Relaxed structures: P41212 TeO2(101) on Fm-3m GeTe(100)

2 cells of TeO2(101) on 5 of GeTe(100), with [010] along [01-3]; the film is strained by +4.7% and −1.6% in the plane and −0.5% along its normal. The learned potential PET-MAD placed the film on the substrate, for up to three pairs of terminations. DFT then relaxed up to 6 Å on each side of the interface, with the rest of the substrate held and the rest of the film rigid, and the same atoms of each slab alone.

The strained slab of P41212 TeO2(101) alone (80 O and 40 Te atoms), relaxed in r2SCAN+rVV10:
120
Lattice="4.2036 8.4071 0 -8.4071 4.2036 0 0 0 32" pbc="T T F"
O -4.183 4.126 6.609
O -2.081 8.329 6.609
O 0.029 0.183 6.696
Te -6.093 4.125 6.686
O 2.131 4.386 6.695
Te -3.992 8.329 6.686
O -2.12 2.334 7.195
O -0.019 6.536 7.194
Te -2.227 4.207 7.382
Te -0.125 8.41 7.383
O -6.247 5.634 7.793
O -4.146 9.837 7.792
O -3.9 7.019 8.115
O -1.799 11.223 8.115
Te -0.819 0.929 8.17
O -0.3 4.086 8.237
Te 1.283 5.132 8.17
O 1.803 8.289 8.237
O -2.919 4.342 9.139
O -0.818 8.546 9.139
Te -5.171 6.343 9.412
O -6.423 7.714 9.435
Te -3.069 10.547 9.412
O -4.322 11.918 9.435
Te -3.301 2.782 10.572
Te -1.2 6.985 10.573
O -1.452 2.48 10.716
O -6.167 3.39 10.707
O 0.65 6.684 10.717
O -4.065 7.593 10.707
O -7.332 5.78 11.247
O -5.23 9.984 11.248
Te 0.333 3.3 11.555
Te 2.435 7.505 11.555
O -3.663 4.217 11.729
O -1.562 8.421 11.729
O -1.297 5.712 12.24
O 0.805 9.915 12.24
Te -6.587 4.184 12.374
Te -4.485 8.388 12.374
O -6.288 7.884 12.702
O -4.186 12.088 12.702
O -0.503 3.129 13.231
O -4.088 6.378 13.198
O 1.599 7.332 13.231
O -1.986 10.581 13.198
Te -2.699 5.104 13.379
Te -0.597 9.308 13.379
Te -0.899 1.554 14.619
Te 1.203 5.758 14.619
O -3.835 2.232 14.72
O -7.422 5.521 14.735
O -1.734 6.436 14.72
O -5.32 9.724 14.735
O -4.911 4.621 15.307
O -2.809 8.825 15.307
Te -5.667 6.348 15.605
Te -3.565 10.552 15.605
O -1.283 3.027 15.754
O 0.818 7.231 15.754
O 1.083 4.522 16.265
O 3.185 8.725 16.265
Te -4.207 2.994 16.399
Te -2.105 7.198 16.399
O -3.908 6.694 16.727
O -1.806 10.897 16.727
O -1.708 5.188 17.223
O 0.394 9.391 17.223
O -6.53 6.142 17.256
O -4.428 10.346 17.256
Te -0.319 3.914 17.404
Te 1.783 8.118 17.404
Te -6.926 4.568 18.644
Te -4.824 8.771 18.644
O -1.455 1.042 18.745
O 0.647 5.246 18.745
O -5.042 4.331 18.76
O -2.94 8.534 18.76
O -2.531 3.431 19.332
O -0.429 7.635 19.332
Te -3.286 5.158 19.63
Te -1.185 9.362 19.63
O -7.31 6.04 19.779
O -5.209 10.244 19.779
O -4.944 7.535 20.291
O -2.842 11.739 20.291
Te -1.827 1.804 20.424
Te 0.275 6.008 20.424
O -1.542 5.549 20.768
O 0.56 9.753 20.768
O 0.714 4.02 21.243
O 2.816 8.223 21.243
O -4.184 5.005 21.288
O -2.083 9.208 21.288
Te -6.339 6.949 21.446
Te -4.237 11.153 21.446
O -2.615 3.235 22.57
Te -4.476 3.361 22.618
O -0.514 7.439 22.57
Te -2.374 7.564 22.618
O -7.418 3.995 22.862
O -5.316 8.199 22.862
O -0.847 1.686 23.816
Te -0.904 3.591 23.836
O 1.254 5.889 23.816
Te 1.198 7.794 23.836
O -4.684 4.818 23.893
O -2.582 9.021 23.893
O -2.243 6.27 24.228
O -0.142 10.473 24.228
Te -7.948 4.44 24.638
Te -5.846 8.643 24.638
O 1.02 3.352 24.797
O 3.122 7.556 24.797
O -2.027 3.843 25.311
Te -3.566 5.498 25.345
O 0.074 8.046 25.311
Te -1.464 9.701 25.345
O -4.684 7.062 25.405
O -2.583 11.265 25.405
